Relaxed surfaces of Mn3Al4Ge2 (C2)

Miller indices refer to the conventional cell with roughly a = 4.7 Å, b = 8.2 Å, c = 6.6 Å, beta = 90.0°. A slab's termination, or an adsorbate's site, needn't be the most stable one. Unless it was free, the lattice is the bulk crystal's, which may come from another functional.

A (001) slab (16 Al, 8 Ge and 12 Mn atoms), relaxed in r2SCAN:
36
Lattice="4.722 0 0 0 8.0595 0 0 0 25.5046" pbc="T T F"
Ge 1.199 0.735 6.979
Ge 3.56 4.765 6.979
Mn 3.487 2.08 7.118
Mn 1.126 6.11 7.118
Al 1.145 3.402 7.235
Al 3.506 7.432 7.235
Al 0.075 1.505 9.341
Al 2.436 5.534 9.341
Mn 2.38 0.18 9.44
Mn 0.019 4.21 9.44
Al 2.43 2.831 9.454
Al 0.069 6.861 9.454
Ge 3.755 0.483 11.568
Mn 1.446 1.765 11.622
Ge 1.394 4.513 11.568
Mn 3.807 5.795 11.622
Al 3.784 3.138 11.691
Al 1.423 7.168 11.691
Al 1.237 3.138 13.814
Al 3.598 7.168 13.814
Ge 1.267 0.483 13.937
Mn 3.575 1.765 13.882
Ge 3.628 4.513 13.937
Mn 1.214 5.795 13.882
Mn 2.642 0.18 16.064
Al 2.591 2.831 16.05
Mn 0.281 4.21 16.064
Al 0.23 6.861 16.05
Al 0.224 1.505 16.164
Al 2.585 5.534 16.164
Al 3.876 3.402 18.269
Al 1.515 7.432 18.269
Mn 1.534 2.08 18.387
Mn 3.895 6.11 18.387
Ge 3.823 0.735 18.525
Ge 1.462 4.765 18.525

A (20-1) slab (40 Al, 20 Ge and 30 Mn atoms), relaxed in r2SCAN:
90
Lattice="8.0595 0 0 0 14.306 0 0 0 24.1789" pbc="T T F"
Ge 7.237 1.483 7.136
Ge 3.207 8.636 7.136
Al 4.594 1.529 7.344
Al 0.564 8.682 7.344
Mn 1.903 1.564 7.432
Mn 5.933 8.717 7.432
Ge 3.24 3.851 7.534
Al 7.05 6.227 7.481
Ge 7.27 11.004 7.534
Al 3.02 13.38 7.481
Al 1.704 6.29 7.617
Mn 4.336 6.253 7.573
Mn 0.306 13.406 7.573
Al 5.733 13.443 7.617
Mn 5.957 3.743 7.917
Al 0.566 3.78 7.875
Mn 1.927 10.896 7.917
Al 4.596 10.933 7.875
Ge 3.277 0.736 9.608
Al 0.496 0.834 9.591
Mn 5.934 0.939 9.647
Ge 7.306 7.889 9.608
Al 4.525 7.987 9.591
Mn 1.904 8.092 9.647
Al 2.84 5.424 9.837
Mn 0.158 5.495 9.845
Mn 4.188 12.648 9.845
Al 6.87 12.577 9.837
Al 5.592 5.562 9.868
Al 1.562 12.715 9.868
Al 4.529 3.086 10.044
Al 0.499 10.239 10.044
Mn 1.921 2.936 10.132
Ge 7.314 3.083 10.129
Mn 5.95 10.089 10.132
Ge 3.284 10.236 10.129
Al 4.582 0.023 11.837
Ge 3.295 7.14 11.809
Al 0.553 7.176 11.837
Ge 7.324 14.293 11.809
Mn 1.908 0.129 11.851
Mn 5.938 7.282 11.851
Al 1.482 4.716 12.089
Mn 4.1 4.716 12.089
Al 6.802 4.716 12.089
Mn 0.071 11.869 12.089
Al 2.772 11.869 12.089
Al 5.512 11.869 12.089
Mn 5.938 2.15 12.328
Al 0.553 2.257 12.341
Mn 1.908 9.303 12.328
Al 4.582 9.41 12.341
Ge 3.295 2.292 12.37
Ge 7.324 9.445 12.37
Mn 1.921 6.497 14.047
Mn 5.95 13.65 14.047
Al 4.529 6.347 14.135
Ge 7.314 6.349 14.05
Al 0.499 13.5 14.135
Ge 3.284 13.502 14.05
Mn 0.158 3.938 14.334
Al 5.592 3.871 14.31
Al 2.84 4.009 14.342
Al 1.562 11.024 14.31
Mn 4.188 11.091 14.334
Al 6.87 11.162 14.342
Mn 1.904 1.34 14.532
Mn 5.934 8.493 14.532
Al 4.525 1.445 14.588
Ge 7.306 1.544 14.571
Al 0.496 8.598 14.588
Ge 3.277 8.697 14.571
Al 0.566 5.652 16.304
Mn 5.957 5.69 16.262
Mn 1.927 12.843 16.262
Al 4.596 12.805 16.304
Al 1.704 3.142 16.562
Mn 4.336 3.18 16.606
Ge 3.24 5.582 16.645
Mn 0.306 10.333 16.606
Al 5.733 10.295 16.562
Ge 7.27 12.735 16.645
Mn 5.933 0.716 16.746
Al 7.05 3.206 16.698
Mn 1.903 7.869 16.746
Al 3.02 10.359 16.698
Al 0.564 0.75 16.835
Al 4.594 7.903 16.835
Ge 3.207 0.796 17.043
Ge 7.237 7.949 17.043

A (201) slab (40 Al, 20 Ge and 30 Mn atoms), relaxed in r2SCAN:
90
Lattice="8.0595 0 0 0 14.1736 0 0 0 23.8318" pbc="T T F"
Ge 7.582 5.598 6.907
Ge 3.553 12.685 6.907
Al 4.937 5.595 7.058
Al 0.907 12.682 7.058
Mn 2.202 5.486 7.234
Mn 6.232 12.573 7.234
Al 5.126 0.885 7.311
Al 1.097 7.972 7.311
Al 2.335 0.825 7.408
Mn 7.743 0.808 7.43
Mn 3.714 7.895 7.43
Al 6.365 7.912 7.408
Ge 3.555 3.184 7.505
Ge 7.584 10.27 7.505
Al 0.815 3.23 7.557
Mn 6.221 3.348 7.619
Al 4.845 10.316 7.557
Mn 2.191 10.434 7.619
Al 0.763 6.194 9.37
Ge 3.504 6.222 9.413
Al 4.793 13.281 9.37
Ge 7.534 13.309 9.413
Mn 6.169 6.145 9.459
Mn 2.14 13.232 9.459
Mn 3.723 1.537 9.658
Al 6.389 1.514 9.68
Al 1.082 1.55 9.68
Al 2.359 8.601 9.68
Al 5.111 8.637 9.68
Mn 7.753 8.623 9.658
Mn 2.146 3.997 9.8
Mn 6.176 11.083 9.8
Ge 7.539 3.915 9.918
Al 4.78 3.967 9.874
Ge 3.509 11.002 9.918
Al 0.75 11.054 9.874
Ge 7.511 6.95 11.609
Ge 3.481 14.037 11.609
Al 4.823 6.9 11.711
Al 0.793 13.987 11.711
Mn 2.158 6.897 11.756
Mn 6.188 13.983 11.756
Al 2.389 2.26 11.916
Al 5.108 2.26 11.916
Mn 7.757 2.26 11.916
Al 1.079 9.347 11.916
Mn 3.727 9.347 11.916
Al 6.419 9.347 11.916
Al 0.793 4.706 12.121
Mn 6.188 4.71 12.076
Mn 2.158 11.797 12.076
Al 4.823 11.793 12.121
Ge 3.481 4.657 12.223
Ge 7.511 11.743 12.223
Ge 7.539 0.605 13.914
Ge 3.509 7.692 13.914
Mn 2.146 0.523 14.032
Al 4.78 0.553 13.958
Al 0.75 7.64 13.958
Mn 6.176 7.61 14.032
Al 1.082 2.97 14.152
Mn 3.723 2.983 14.173
Al 6.389 3.006 14.152
Al 2.359 10.093 14.152
Al 5.111 10.056 14.152
Mn 7.753 10.07 14.173
Ge 7.534 5.384 14.419
Mn 2.14 5.462 14.373
Ge 3.504 12.471 14.419
Mn 6.169 12.548 14.373
Al 4.793 5.413 14.462
Al 0.763 12.499 14.462
Mn 6.221 1.172 16.213
Mn 2.191 8.259 16.213
Al 0.815 1.29 16.275
Ge 3.555 1.336 16.327
Al 4.845 8.377 16.275
Ge 7.584 8.423 16.327
Al 2.335 3.695 16.423
Mn 7.743 3.712 16.402
Mn 3.714 10.799 16.402
Al 6.365 10.781 16.423
Al 5.126 3.635 16.52
Al 1.097 10.721 16.52
Mn 6.232 6.121 16.598
Mn 2.202 13.208 16.598
Al 0.907 6.011 16.773
Al 4.937 13.098 16.773
Ge 3.553 6.008 16.925
Ge 7.582 13.095 16.925

A (13-1) slab (40 Al, 20 Ge and 30 Mn atoms), relaxed in r2SCAN with the first 28 atoms held:
90
Lattice="8.268 0 0 0.0066 14.0491 0 0 0 23.5365" pbc="T T F"
Mn 8.268 2.188 9.771
Al 6.891 4.547 9.795
Mn 4.137 9.213 9.771
Al 2.76 11.571 9.795
Al 3.983 1.374 11.541
Al 8.12 8.398 11.541
Mn 2.633 3.696 11.58
Ge 1.162 6.039 11.554
Mn 6.77 10.721 11.58
Ge 5.299 13.063 11.554
Al 7.039 0.988 11.811
Mn 5.635 3.373 11.807
Ge 4.352 5.69 11.799
Al 2.908 8.013 11.811
Mn 1.505 10.398 11.807
Ge 0.222 12.715 11.799
Al 1.377 1.405 11.995
Al 8.268 3.728 11.97
Mn 6.891 6.071 11.972
Al 5.514 8.429 11.995
Al 4.137 10.753 11.97
Mn 2.76 13.096 11.972
Al 2.606 5.257 13.741
Al 6.743 12.281 13.741
Mn 5.386 0.554 13.781
Ge 3.916 2.897 13.755
Mn 1.256 7.579 13.781
Ge 8.053 9.921 13.755
Al 2.661 0.583 7.107
Al 6.799 7.607 7.107
Mn 1.275 3.01 7.199
Ge 7.948 5.221 7.226
Mn 5.412 10.035 7.199
Ge 3.817 12.245 7.226
Al 5.513 0.337 7.333
Ge 3.025 5.15 7.279
Al 1.383 7.362 7.333
Ge 7.162 12.175 7.279
Mn 4.166 2.71 7.37
Al 6.789 2.882 7.435
Mn 0.035 9.735 7.37
Al 2.658 9.907 7.435
Al 8.267 0.62 7.525
Al 4.136 7.644 7.525
Mn 5.501 5.299 7.648
Mn 1.37 12.323 7.648
Al 1.274 4.577 9.337
Al 5.412 11.602 9.337
Ge 2.525 2.148 9.378
Mn 8.129 6.852 9.442
Ge 6.663 9.173 9.378
Mn 3.999 13.877 9.442
Ge 5.746 1.814 9.616
Al 4.219 4.189 9.608
Mn 2.874 6.554 9.601
Ge 1.615 8.839 9.616
Al 0.089 11.214 9.608
Mn 7.011 13.579 9.601
Al 5.491 6.884 9.782
Al 1.36 13.908 9.782
Ge 7.099 2.529 13.995
Al 5.656 4.935 14.016
Ge 2.968 9.553 13.995
Al 1.526 11.96 14.016
Mn 0.092 0.229 14.078
Al 2.72 0.548 14.129
Mn 1.383 2.914 14.101
Al 0.011 5.263 14.135
Mn 4.229 7.253 14.078
Al 6.858 7.573 14.129
Mn 5.52 9.939 14.101
Al 4.149 12.287 14.135
Mn 4.031 4.525 16
Ge 2.529 6.792 16.008
Mn 8.169 11.549 16
Ge 6.666 13.817 16.008
Al 5.405 2.158 16.06
Al 1.274 9.183 16.06
Mn 6.972 4.235 16.232
Mn 2.841 11.259 16.232
Al 0.032 1.838 16.301
Mn 0.021 6.781 16.263
Al 4.169 8.862 16.301
Mn 4.158 13.805 16.263
Al 2.763 2.093 16.351
Al 1.347 4.387 16.356
Ge 5.747 6.571 16.398
Al 6.901 9.117 16.351
Al 5.484 11.412 16.356
Ge 1.617 13.596 16.398
